Relaxed structures: P4/nmm LaOCl(001) on Pm-3m BaSnO3(100)

5 cells of LaOCl(001) on 5 of BaSnO3(100), with [1-20] along [012]; the film is strained by +0.6% and +0.6% in the plane and −0.4% along its normal. The learned potential PET-MAD placed the film on the substrate, for up to three pairs of terminations. DFT then relaxed up to 6 Å on each side of the interface, with the rest of the substrate held and the rest of the film rigid, and the same atoms of each slab alone.

The interface (25 Ba, 30 Cl, 30 La, 105 O and 25 Sn atoms), relaxed in r2SCAN+rVV10:
215
Lattice="4.1233 8.2465 0 -8.2465 4.1233 0 0 0 53.76" pbc="T T F"
O -2.065 2.06 6.845
O -6.188 6.183 6.845
O -2.065 6.183 6.845
O 2.059 6.183 6.845
O -2.065 10.307 6.845
Ba -8.245 4.122 6.969
Ba -4.122 4.122 6.969
Ba 0.001 4.122 6.969
Ba -4.122 8.245 6.969
Ba 0.001 8.245 6.969
Sn -2.063 2.059 8.883
O 0 2.06 8.905
O -6.184 4.122 8.905
O -2.061 4.122 8.905
Sn -6.186 6.183 8.883
O -4.123 6.183 8.905
Sn -2.063 6.183 8.883
O 0 6.183 8.905
Sn 2.061 6.183 8.883
O -6.184 8.245 8.905
O -2.061 8.245 8.905
O 2.062 8.245 8.905
O -4.123 10.307 8.905
Sn -2.063 10.306 8.883
O 0 10.307 8.905
O -2.063 2.062 10.954
Ba -4.126 4.12 10.983
Ba -0.003 4.12 10.983
O -6.186 6.185 10.954
O -2.063 6.185 10.954
O 2.061 6.185 10.954
Ba -4.126 8.244 10.983
Ba -0.002 8.244 10.983
Ba 4.121 8.244 10.983
O -2.063 10.309 10.954
O -4.123 2.062 13.018
Sn -2.062 2.062 13.018
O 0 2.062 13.018
O -6.185 4.123 13.018
O -2.062 4.123 13.018
O 2.062 4.123 13.018
Sn -6.185 6.185 13.018
O -4.123 6.185 13.018
Sn -2.062 6.185 13.018
O 0 6.185 13.018
Sn 2.062 6.185 13.018
O -2.062 8.247 13.018
O 2.062 8.246 13.018
O -4.123 10.308 13.018
Sn -2.062 10.308 13.018
Ba 0 0 15.079
O -2.062 2.062 15.079
Ba -4.123 4.123 15.079
Ba 0 4.123 15.079
O -6.185 6.185 15.079
O -2.062 6.185 15.079
O 2.062 6.185 15.079
Ba -4.123 8.246 15.079
Ba 0 8.246 15.079
O -2.062 10.308 15.079
O -4.123 2.062 17.141
Sn -2.062 2.062 17.141
O 0 2.062 17.141
O -6.185 4.123 17.141
O -2.062 4.123 17.141
O 2.062 4.123 17.141
Sn -6.185 6.185 17.141
O -4.123 6.185 17.141
Sn -2.062 6.185 17.141
O 0 6.185 17.141
Sn 2.062 6.185 17.141
O -2.062 8.247 17.141
O 2.062 8.246 17.141
O -4.123 10.308 17.141
Sn -2.062 10.308 17.141
Ba 0 0 19.203
O -2.062 2.062 19.203
Ba -4.123 4.123 19.203
Ba 0 4.123 19.203
O -6.185 6.185 19.203
O -2.062 6.185 19.203
O 2.062 6.185 19.203
Ba -4.123 8.246 19.203
Ba 0 8.246 19.203
O -2.062 10.308 19.203
Sn -2.062 6.185 21.233
O -4.123 2.062 21.291
Sn -2.056 2.059 21.261
O 0.003 2.057 21.253
O -6.189 4.121 21.252
O -2.065 4.114 21.255
Sn -6.188 6.179 21.262
O -4.134 6.188 21.255
O 0.01 6.182 21.254
Sn 2.065 6.191 21.262
O -6.184 8.246 21.291
O 2.067 8.25 21.254
O -2.059 8.257 21.255
O -4.126 10.314 21.254
Sn -2.067 10.312 21.262
O -2.062 6.187 23.232
O -2.001 2.002 23.338
Ba -4.135 4.109 23.349
Ba 0.015 4.111 23.349
O -6.245 6.121 23.34
O 2.122 6.245 23.338
Ba 0.012 8.262 23.349
O -2.122 10.373 23.34
Ba 4.121 8.246 23.395
Ba -4.138 8.259 23.35
O -2.054 4.141 25.21
O -4.106 6.178 25.217
Sn -2.061 6.186 25.212
O -0.017 6.193 25.211
O -2.069 8.231 25.214
O 2.061 4.124 25.317
O 0 10.307 25.317
Sn -2.06 2.08 25.367
Sn -6.168 6.183 25.371
Sn 2.044 6.188 25.367
Sn -2.064 10.293 25.37
O 0.008 2.112 25.537
O 2.013 8.256 25.529
O -4.133 10.261 25.535
O -6.133 4.115 25.55
Cl -2.439 3.135 28.066
Cl 0.987 5.831 28.067
Cl -5.138 6.559 28.065
Cl -1.711 9.258 28.066
Cl -0.018 0.01 28.189
La 0.392 2.861 29.398
La -5.414 3.728 29.396
La -2.079 6.197 29.428
La 1.258 8.666 29.399
La -4.547 9.533 29.399
O -1.256 1.665 30.648
O -4.139 2.074 30.611
O 2.046 4.135 30.612
O -0.846 4.556 30.569
O -3.719 4.965 30.567
O -6.609 5.375 30.647
O 2.454 7.018 30.649
O -0.437 7.428 30.568
O -3.309 7.837 30.568
O -2.899 10.728 30.647
La -0.016 0.012 31.831
La -2.501 3.306 31.802
La 0.813 5.774 31.803
La -4.969 6.619 31.802
La -1.655 9.088 31.802
Cl 0.396 2.898 33.136
Cl -5.377 3.723 33.136
Cl -2.078 6.197 33.136
Cl 1.22 8.671 33.136
Cl -4.552 9.495 33.136
Cl -0.017 0.011 34.93
Cl -2.491 3.309 34.93
Cl 0.808 5.783 34.93
Cl -4.965 6.608 34.93
Cl -1.666 9.082 34.93
La 0.394 2.898 36.259
La -5.378 3.722 36.259
La -2.08 6.196 36.259
La 1.219 8.67 36.259
La -4.554 9.495 36.259
O -1.257 1.662 37.462
O -4.141 2.073 37.464
O 2.042 4.136 37.462
O -0.842 4.547 37.464
O -3.731 4.96 37.462
O -6.614 5.372 37.464
O 2.457 7.021 37.464
O -0.432 7.434 37.462
O -3.316 7.846 37.464
O -2.906 10.733 37.462
La -0.017 0.014 38.665
La -2.491 3.312 38.665
La 0.807 5.786 38.665
La -4.965 6.611 38.665
La -1.667 9.085 38.665
Cl 0.396 2.898 39.995
Cl -5.377 3.723 39.995
Cl -2.078 6.197 39.995
Cl 1.22 8.671 39.995
Cl -4.552 9.495 39.995
Cl -0.017 0.011 41.788
Cl -2.491 3.309 41.788
Cl 0.808 5.783 41.788
Cl -4.965 6.608 41.788
Cl -1.666 9.082 41.788
La 0.397 2.9 43.136
La -5.375 3.725 43.136
La -2.077 6.199 43.136
La 1.222 8.673 43.136
La -4.551 9.497 43.136
O -1.251 1.662 44.332
O -4.136 2.073 44.333
O 2.047 4.136 44.332
O -0.838 4.547 44.333
O -3.725 4.96 44.332
O -6.61 5.372 44.333
O 2.461 7.021 44.333
O -0.427 7.434 44.332
O -3.312 7.846 44.333
O -2.9 10.733 44.332
La -0.014 0.014 45.534
La -2.488 3.313 45.534
La 0.81 5.787 45.534
La -4.962 6.611 45.534
La -1.664 9.085 45.534
Cl 0.398 2.897 46.941
Cl -5.375 3.722 46.941
Cl -2.076 6.196 46.941
Cl 1.223 8.67 46.941
Cl -4.55 9.494 46.941

The strained slab of P4/nmm LaOCl(001) alone (30 Cl, 30 La and 30 O atoms), relaxed in r2SCAN+rVV10:
90
Lattice="4.1233 8.2465 0 -8.2465 4.1233 0 0 0 32" pbc="T T F"
Cl -0.021 0.012 6.547
Cl -2.494 3.311 6.548
Cl 0.804 5.784 6.547
Cl -4.967 6.609 6.547
Cl -1.669 9.083 6.548
La 0.392 2.902 7.939
La -5.38 3.726 7.939
La -2.082 6.201 7.939
La 1.217 8.674 7.939
La -4.557 9.498 7.939
O -1.257 1.663 9.141
O -4.143 2.075 9.141
O 2.041 4.137 9.141
O -0.845 4.549 9.141
O -3.731 4.961 9.141
O -6.617 5.374 9.141
O 2.453 7.023 9.141
O -0.433 7.435 9.141
O -3.319 7.848 9.141
O -2.907 10.734 9.141
La -0.02 0.014 10.342
La -2.494 3.313 10.343
La 0.804 5.787 10.343
La -4.968 6.612 10.342
La -1.67 9.086 10.342
Cl 0.391 2.899 11.675
Cl -5.381 3.724 11.675
Cl -2.083 6.198 11.675
Cl 1.216 8.672 11.675
Cl -4.557 9.497 11.675
Cl -0.021 0.012 13.469
Cl -2.495 3.311 13.469
Cl 0.803 5.785 13.469
Cl -4.97 6.609 13.469
Cl -1.671 9.083 13.469
La 0.39 2.899 14.799
La -5.383 3.724 14.799
La -2.084 6.198 14.799
La 1.215 8.672 14.799
La -4.558 9.496 14.799
O -1.261 1.663 16.001
O -4.145 2.075 16.003
O 2.038 4.137 16.001
O -0.846 4.548 16.003
O -3.735 4.962 16.001
O -6.619 5.373 16.003
O 2.452 7.023 16.003
O -0.436 7.436 16.001
O -3.32 7.847 16.003
O -2.91 10.734 16.001
La -0.022 0.015 17.205
La -2.496 3.313 17.205
La 0.803 5.788 17.205
La -4.97 6.612 17.205
La -1.671 9.086 17.205
Cl 0.391 2.899 18.534
Cl -5.381 3.724 18.534
Cl -2.083 6.198 18.534
Cl 1.216 8.672 18.534
Cl -4.557 9.497 18.534
Cl -0.021 0.012 20.328
Cl -2.495 3.311 20.328
Cl 0.803 5.785 20.328
Cl -4.97 6.609 20.328
Cl -1.671 9.083 20.328
La 0.393 2.901 21.676
La -5.38 3.726 21.676
La -2.081 6.2 21.676
La 1.218 8.674 21.676
La -4.555 9.499 21.676
O -1.256 1.663 22.872
O -4.141 2.075 22.873
O 2.043 4.137 22.872
O -0.842 4.549 22.873
O -3.73 4.962 22.872
O -6.615 5.373 22.873
O 2.456 7.023 22.873
O -0.431 7.436 22.872
O -3.316 7.847 22.873
O -2.905 10.734 22.872
La -0.019 0.015 24.073
La -2.493 3.314 24.073
La 0.806 5.788 24.073
La -4.967 6.613 24.073
La -1.668 9.087 24.073
Cl 0.394 2.898 25.48
Cl -5.379 3.723 25.48
Cl -2.08 6.197 25.48
Cl 1.218 8.671 25.48
Cl -4.554 9.496 25.48

The interface (25 Ba, 30 Cl, 30 La, 105 O and 25 Sn atoms), relaxed in r2SCAN+rVV10:
215
Lattice="4.1233 8.2465 0 -8.2465 4.1233 0 0 0 53.76" pbc="T T F"
Sn -2.063 2.06 6.678
O -0.001 2.059 6.66
O -6.182 4.122 6.66
O -2.059 4.122 6.66
Sn -6.187 6.184 6.678
O -4.124 6.182 6.66
Sn -2.063 6.184 6.678
O -0.001 6.182 6.66
Sn 2.06 6.184 6.678
O -6.182 8.245 6.66
O -2.059 8.245 6.66
O 2.064 8.245 6.66
O -4.124 10.306 6.66
Sn -2.063 10.307 6.678
O -0.001 10.306 6.66
O -2.062 2.061 8.704
Ba -4.125 4.12 8.651
Ba -0.002 4.12 8.651
O -6.185 6.184 8.704
O -2.062 6.184 8.704
O 2.062 6.184 8.704
Ba -4.125 8.243 8.651
Ba -0.002 8.243 8.651
Ba 4.122 8.243 8.651
O -2.062 10.307 8.704
O -4.123 2.061 10.76
Sn -2.061 2.06 10.766
O 0.001 2.061 10.76
O -6.183 4.122 10.761
O -2.059 4.122 10.761
Sn -6.184 6.183 10.766
O -4.123 6.184 10.76
Sn -2.061 6.183 10.766
O 0.001 6.184 10.76
Sn 2.062 6.183 10.766
O -6.183 8.245 10.761
O -2.059 8.245 10.761
O 2.064 8.245 10.761
O -4.122 10.308 10.76
Sn -2.061 10.306 10.766
Ba 0 0 12.821
O -2.062 2.062 12.821
Ba -4.123 4.123 12.821
Ba 0 4.123 12.821
O -6.185 6.185 12.821
O -2.062 6.185 12.821
O 2.062 6.185 12.821
Ba -4.123 8.246 12.821
Ba 0 8.246 12.821
O -2.062 10.308 12.821
O -4.123 2.062 14.883
Sn -2.062 2.062 14.883
O 0 2.062 14.883
O -6.185 4.123 14.883
O -2.062 4.123 14.883
O 2.062 4.123 14.883
Sn -6.185 6.185 14.883
O -4.123 6.185 14.883
Sn -2.062 6.185 14.883
O 0 6.185 14.883
Sn 2.062 6.185 14.883
O -2.062 8.247 14.883
O 2.062 8.246 14.883
O -4.123 10.308 14.883
Sn -2.062 10.308 14.883
Ba 0 0 16.944
O -2.062 2.062 16.944
Ba -4.123 4.123 16.944
Ba 0 4.123 16.944
O -6.185 6.185 16.944
O -2.062 6.185 16.944
O 2.062 6.185 16.944
Ba -4.123 8.246 16.944
Ba 0 8.246 16.944
O -2.062 10.308 16.944
O -4.123 2.062 19.006
Sn -2.062 2.062 19.006
O 0 2.062 19.006
O -6.185 4.123 19.006
O -2.062 4.123 19.006
O 2.062 4.123 19.006
Sn -6.185 6.185 19.006
O -4.123 6.185 19.006
Sn -2.062 6.185 19.006
O 0 6.185 19.006
Sn 2.062 6.185 19.006
O -2.062 8.247 19.006
O 2.062 8.246 19.006
O -4.123 10.308 19.006
Sn -2.062 10.308 19.006
Ba 0.001 0.002 21.045
Ba -4.125 4.124 21.045
Ba 0.001 4.123 21.045
Ba -4.124 8.246 21.045
Ba 0 8.247 21.038
O -2.052 2.07 21.062
O -6.185 6.185 21.074
O -2.072 6.178 21.063
O 2.069 6.175 21.062
O -2.069 10.319 21.063
O -4.131 2.072 23.084
Sn -2.068 2.064 23.137
O 0.002 2.073 23.137
O -6.195 4.125 23.139
O -2.062 4.124 23.112
O -4.125 6.175 23.138
Sn -2.055 6.183 23.138
O 0.007 6.175 23.083
Sn 2.064 6.192 23.137
O -6.174 8.246 23.137
O -2.072 8.24 23.084
O 2.071 8.254 23.082
O -4.123 10.309 23.112
Sn -2.064 10.302 23.138
Sn -6.185 6.186 23.156
Ba -8.233 4.119 25.049
Ba -4.12 4.138 25.05
Ba -0.002 4.11 25.05
Ba 0 8.248 25.007
Ba -4.138 8.248 25.05
O -2.101 2.064 25.17
O -6.185 6.188 25.212
O -2.023 6.181 25.171
O 2.065 6.225 25.17
O -2.066 10.27 25.172
Cl -0.78 2.562 28.183
Cl -6.67 3.395 28.182
Cl -3.384 5.755 28.181
Cl -0.019 8.28 28.242
Cl -5.74 9.037 28.183
La -6.205 6.219 29.521
La -3.73 2.928 29.572
La -0.434 5.387 29.57
La 2.873 7.867 29.571
La -2.914 8.695 29.571
O 0.387 0.862 30.766
O -2.491 1.274 30.759
O 0.808 3.75 30.767
O -2.082 4.158 30.764
O -4.971 4.565 30.766
O 1.22 6.628 30.758
O -1.672 7.041 30.758
O -4.551 7.452 30.767
O -1.26 9.933 30.759
O -4.143 10.342 30.764
La -0.836 2.508 31.963
La -6.617 3.341 31.963
La 2.453 4.973 31.963
La -3.327 5.807 31.963
La -0.02 8.28 31.959
Cl -3.731 2.92 33.291
Cl -0.432 5.394 33.291
Cl -6.205 6.219 33.291
Cl 2.866 7.868 33.291
Cl -2.906 8.693 33.291
Cl -0.845 2.507 35.085
Cl -6.618 3.332 35.085
Cl 2.453 4.981 35.085
Cl -3.319 5.806 35.085
Cl -0.021 8.28 35.085
La -3.733 2.92 36.415
La -0.434 5.394 36.415
La -6.206 6.219 36.415
La 2.865 7.868 36.415
La -2.908 8.693 36.415
O 0.389 0.859 37.617
O -2.495 1.271 37.619
O 0.804 3.745 37.619
O -2.085 4.158 37.617
O -4.969 4.57 37.619
O 1.214 6.632 37.617
O -1.67 7.044 37.619
O -4.559 7.457 37.617
O -1.26 9.931 37.617
O -4.144 10.342 37.619
La -0.846 2.51 38.82
La -6.618 3.335 38.82
La 2.453 4.984 38.82
La -3.319 5.809 38.82
La -0.021 8.283 38.82
Cl -3.731 2.92 40.15
Cl -0.432 5.394 40.15
Cl -6.205 6.219 40.15
Cl 2.866 7.868 40.15
Cl -2.906 8.693 40.15
Cl -0.845 2.507 41.944
Cl -6.618 3.332 41.944
Cl 2.453 4.981 41.944
Cl -3.319 5.806 41.944
Cl -0.021 8.28 41.944
La -3.729 2.923 43.292
La -0.431 5.396 43.292
La -6.203 6.221 43.292
La 2.868 7.87 43.292
La -2.905 8.695 43.292
O 0.395 0.86 44.488
O -2.491 1.271 44.489
O 0.808 3.745 44.489
O -2.079 4.158 44.488
O -4.965 4.57 44.489
O 1.219 6.632 44.488
O -1.666 7.044 44.489
O -4.553 7.457 44.488
O -1.255 9.931 44.488
O -4.14 10.342 44.489
La -0.842 2.511 45.689
La -6.615 3.335 45.689
La 2.456 4.985 45.689
La -3.316 5.809 45.689
La -0.018 8.283 45.689
Cl -3.729 2.919 47.096
Cl -0.43 5.393 47.096
Cl -6.203 6.218 47.096
Cl 2.868 7.867 47.096
Cl -2.904 8.692 47.096
